Relaxed crystal structures

CsIn2SbO6 (C2/m), relaxed in r2SCAN:
{"group": "C2/m", "cell": {"a": 5.54, "b": 9.629, "c": 7.419, "beta": 102.49}, "sites": [["Sb", "2a", 0, 0, 0], ["In", "4g", 0, 0.3325, 0], ["Cs", "2d", 0, 0.5, 0.5], ["O", "4i", 0.7318, 0, 0.1456], ["O", "8j", 0.1974, 0.1538, 0.1458]]}

RbIn2SbO6 (C2/m), relaxed in r2SCAN:
{"group": "C2/m", "cell": {"a": 5.529, "b": 9.63, "c": 7.038, "beta": 103.42}, "sites": [["Sb", "2a", 0, 0, 0], ["In", "4g", 0, 0.3323, 0], ["Rb", "2d", 0, 0.5, 0.5], ["O", "4i", 0.7345, 0, 0.1543], ["O", "8j", 0.2012, 0.1535, 0.1545]]}

KBiIn2O6 (C2/m), relaxed in r2SCAN:
{"group": "C2/m", "cell": {"a": 5.644, "b": 9.813, "c": 6.724, "beta": 104.26}, "sites": [["Bi", "2a", 0, 0, 0], ["In", "4g", 0, 0.3321, 0], ["K", "2d", 0, 0.5, 0.5], ["O", "4i", 0.7216, 0, 0.1654], ["O", "8j", 0.2125, 0.1602, 0.1658]]}

RbIn2SbO6 (R-3), relaxed in r2SCAN:
{"group": "R-3", "cell": {"a": 5.533, "c": 20.379}, "sites": [["Sb", "3a", 0, 0, 0], ["In", "6c", 0, 0, 0.3248], ["Rb", "3b", 0, 0, 0.5], ["O", "18f", 0.3029, -0.0135, 0.0518]]}

RbIn2SbO6 (P1), relaxed in r2SCAN:
{"group": "P1", "cell": {"a": 5.546, "b": 5.54, "c": 7.105, "alpha": 81.35, "beta": 105.52, "gamma": 120.16}, "sites": [["Sb", "1a", 0, 0, 0], ["In", "1a", 0.3252, 0.6668, 0.9797], ["In", "1a", 0.6687, 0.3315, 0.0078], ["Rb", "1a", 0.5014, 0.6551, 0.4949], ["O", "1a", 0.356, -0.0132, 0.1511], ["O", "1a", 0.0572, 0.3103, 0.151], ["O", "1a", 0.7348, 0.6886, 0.1518], ["O", "1a", 0.6436, 0.008, 0.8415], ["O", "1a", 0.939, 0.6923, 0.8425], ["O", "1a", 0.2613, 0.3101, 0.8427]]}
